Relaxed structures: Pt(001) on ThO2(110) (fluorite structure)

The metal film is strained to fit the substrate, and the learned potential PET-MAD placed it. DFT then relaxed the substrate's upper half and the film's two nearest planes, with the rest of the film rigid.

The interface (50 O, 56 Pt and 25 Th atoms), relaxed in r2SCAN+rVV10:
131
Lattice="0 5.5869 0 -19.7526 0 0 0 0 27.1459" pbc="T T F"
O -17.777 1.315 5.5
O -13.827 1.315 5.5
O -9.876 1.315 5.5
O -5.926 1.315 5.5
O -1.975 1.315 5.5
O -17.777 4.272 5.5
O -13.827 4.272 5.5
O -9.876 4.272 5.5
O -5.926 4.272 5.5
O -1.975 4.272 5.5
Th -15.801 0.001 5.588
Th -11.851 0.001 5.588
Th -7.9 0.001 5.588
Th -3.95 0.001 5.588
Th 0.001 0.001 5.588
Th -17.777 2.794 7.338
Th -13.826 2.794 7.338
Th -9.876 2.794 7.338
Th -5.925 2.794 7.338
Th -1.975 2.794 7.338
O -15.802 1.381 7.403
O -11.851 1.381 7.403
O -7.901 1.381 7.403
O -3.95 1.381 7.403
O 0 1.381 7.403
O -15.802 4.206 7.403
O -11.851 4.206 7.403
O -7.901 4.206 7.403
O -3.95 4.206 7.403
O 0 4.206 7.403
Th -15.802 0 9.384
Th -11.852 0 9.384
Th -7.901 0 9.384
Th -3.95 0 9.384
Th 0 0 9.384
O -17.777 1.397 9.384
O -13.827 1.397 9.384
O -9.876 1.397 9.384
O -5.926 1.397 9.384
O -1.975 1.397 9.384
O -17.777 4.19 9.384
O -13.827 4.19 9.384
O -9.876 4.19 9.384
O -5.926 4.19 9.384
O -1.975 4.19 9.384
O -15.757 4.17 11.338
O -3.994 4.171 11.339
O -0.001 4.173 11.314
O -15.801 1.381 11.364
O -11.9 1.39 11.355
O -7.851 1.39 11.355
O -3.951 1.382 11.364
O 0 1.384 11.435
Th -17.775 2.823 11.388
Th -13.821 2.79 11.38
Th -9.876 2.795 11.384
Th -5.932 2.791 11.38
Th -1.977 2.823 11.388
O -11.905 4.189 11.354
O -7.848 4.189 11.354
O -17.795 4.354 13.116
O -1.958 4.351 13.122
Th -11.78 0.002 13.242
Th -7.972 0.003 13.243
O -9.876 1.325 13.168
O -9.876 4.279 13.15
Th -15.81 5.571 13.227
Th -3.942 5.572 13.227
Th 0 5.575 13.277
O -13.835 1.37 13.401
O -5.916 1.371 13.401
O -13.835 4.218 13.393
O -5.917 4.22 13.392
O -2.071 1.45 13.463
O -17.68 1.452 13.465
Pt -14.074 1.486 15.502
Pt -5.673 1.489 15.502
Pt -17.065 1.608 15.508
Pt -2.683 1.606 15.509
Pt -14.032 4.187 15.511
Pt -5.715 4.19 15.51
Pt -16.968 4.302 15.765
Pt -2.777 4.3 15.76
Pt -11.283 1.455 15.914
Pt -8.465 1.455 15.915
Pt -11.275 4.22 15.925
Pt -8.473 4.22 15.926
Pt -19.75 1.491 15.978
Pt -19.749 4.25 15.976
Pt -4.25 0.08 17.549
Pt -15.513 2.822 17.542
Pt -4.233 2.821 17.541
Pt -15.496 0.082 17.55
Pt -12.793 0.044 17.666
Pt -6.954 0.043 17.667
Pt -18.263 0.08 17.724
Pt -1.486 0.08 17.723
Pt -12.809 2.836 17.682
Pt -6.938 2.836 17.682
Pt -9.874 0.047 17.756
Pt -18.253 2.839 17.751
Pt -9.874 2.835 17.777
Pt -1.494 2.839 17.751
Pt -19.75 1.442 19.588
Pt -16.928 1.442 19.588
Pt -14.107 1.442 19.588
Pt -11.285 1.442 19.588
Pt -8.463 1.442 19.588
Pt -5.641 1.442 19.588
Pt -2.819 1.442 19.588
Pt -19.75 4.235 19.588
Pt -16.928 4.235 19.588
Pt -14.107 4.235 19.588
Pt -11.285 4.235 19.588
Pt -8.463 4.235 19.588
Pt -5.641 4.235 19.588
Pt -2.819 4.235 19.588
Pt -18.34 0.045 21.551
Pt -15.518 0.045 21.551
Pt -12.696 0.045 21.551
Pt -9.874 0.045 21.551
Pt -7.052 0.045 21.551
Pt -4.23 0.045 21.551
Pt -1.409 0.045 21.551
Pt -18.34 2.838 21.551
Pt -15.518 2.838 21.551
Pt -12.696 2.838 21.551
Pt -9.874 2.838 21.551
Pt -7.052 2.838 21.551
Pt -4.23 2.838 21.551
Pt -1.409 2.838 21.551

The substrate's slab alone (50 O and 25 Th atoms), relaxed in r2SCAN+rVV10:
75
Lattice="0 5.5869 0 -19.7526 0 0 0 0 27.1459" pbc="T T F"
O -17.777 1.315 5.5
O -13.827 1.315 5.5
O -9.876 1.315 5.5
O -5.926 1.315 5.5
O -1.975 1.315 5.5
O -17.777 4.272 5.5
O -13.827 4.272 5.5
O -9.876 4.272 5.5
O -5.926 4.272 5.5
O -1.975 4.272 5.5
Th -15.801 0.001 5.588
Th -11.851 0.001 5.588
Th -7.9 0.001 5.588
Th -3.95 0.001 5.588
Th 0.001 0.001 5.588
Th -17.777 2.794 7.338
Th -13.826 2.794 7.338
Th -9.876 2.794 7.338
Th -5.925 2.794 7.338
Th -1.975 2.794 7.338
O -15.802 1.381 7.403
O -11.851 1.381 7.403
O -7.901 1.381 7.403
O -3.95 1.381 7.403
O 0 1.381 7.403
O -15.802 4.206 7.403
O -11.851 4.206 7.403
O -7.901 4.206 7.403
O -3.95 4.206 7.403
O 0 4.206 7.403
Th -15.802 0 9.384
Th -11.852 0 9.384
Th -7.901 0 9.384
Th -3.95 0 9.384
Th 0 0 9.384
O -17.777 1.397 9.384
O -13.827 1.397 9.384
O -9.876 1.397 9.384
O -5.926 1.397 9.384
O -1.975 1.397 9.384
O -17.777 4.19 9.384
O -13.827 4.19 9.384
O -9.876 4.19 9.384
O -5.926 4.19 9.384
O -1.975 4.19 9.384
O -15.802 1.381 11.366
O -11.851 1.381 11.366
O -7.901 1.381 11.366
O -3.95 1.381 11.366
O 0 1.381 11.366
Th -17.777 2.794 11.431
Th -13.826 2.794 11.431
Th -9.876 2.794 11.431
Th -5.925 2.794 11.431
Th -1.974 2.794 11.431
O -15.802 4.206 11.367
O -11.851 4.206 11.367
O -7.901 4.206 11.367
O -3.95 4.206 11.367
O 0 4.206 11.367
Th -15.801 0.001 13.182
Th -11.851 0.001 13.182
Th -7.9 0.001 13.182
Th -3.949 0.001 13.182
Th 0.001 0.001 13.182
O -17.777 1.317 13.27
O -13.827 1.317 13.27
O -9.876 1.317 13.27
O -5.926 1.317 13.27
O -1.975 1.317 13.27
O -17.777 4.273 13.27
O -13.827 4.273 13.27
O -9.876 4.273 13.27
O -5.926 4.273 13.27
O -1.975 4.273 13.27

The strained film alone (56 Pt atoms), relaxed in r2SCAN+rVV10:
56
Lattice="0 5.5869 0 -19.7526 0 0 0 0 27.1459" pbc="T T F"
Pt -17.02 2.344 15.592
Pt -14.198 2.344 15.592
Pt -11.376 2.344 15.592
Pt -8.554 2.344 15.592
Pt -5.733 2.344 15.592
Pt -2.911 2.344 15.592
Pt -0.089 2.344 15.592
Pt -17.02 5.138 15.592
Pt -14.198 5.138 15.592
Pt -11.376 5.138 15.592
Pt -8.554 5.138 15.592
Pt -5.733 5.138 15.592
Pt -2.911 5.138 15.592
Pt -0.089 5.138 15.592
Pt -18.429 0.95 17.466
Pt -15.608 0.95 17.466
Pt -12.786 0.95 17.466
Pt -9.964 0.95 17.466
Pt -7.142 0.95 17.466
Pt -4.32 0.95 17.466
Pt -1.498 0.95 17.466
Pt -18.429 3.743 17.466
Pt -15.608 3.743 17.466
Pt -12.786 3.743 17.466
Pt -9.964 3.743 17.466
Pt -7.142 3.743 17.466
Pt -4.32 3.743 17.466
Pt -1.498 3.743 17.466
Pt -17.016 2.35 19.363
Pt -14.194 2.35 19.363
Pt -11.373 2.35 19.363
Pt -8.551 2.35 19.363
Pt -5.729 2.35 19.363
Pt -2.907 2.35 19.363
Pt -0.085 2.35 19.363
Pt -17.016 5.143 19.363
Pt -14.194 5.143 19.363
Pt -11.373 5.143 19.363
Pt -8.551 5.143 19.363
Pt -5.729 5.143 19.363
Pt -2.907 5.143 19.363
Pt -0.085 5.143 19.363
Pt -18.427 0.953 21.326
Pt -15.605 0.953 21.326
Pt -12.784 0.953 21.326
Pt -9.962 0.953 21.326
Pt -7.14 0.953 21.326
Pt -4.318 0.953 21.326
Pt -1.496 0.953 21.326
Pt -18.427 3.747 21.326
Pt -15.605 3.747 21.326
Pt -12.784 3.747 21.326
Pt -9.962 3.747 21.326
Pt -7.14 3.747 21.326
Pt -4.318 3.747 21.326
Pt -1.496 3.747 21.326
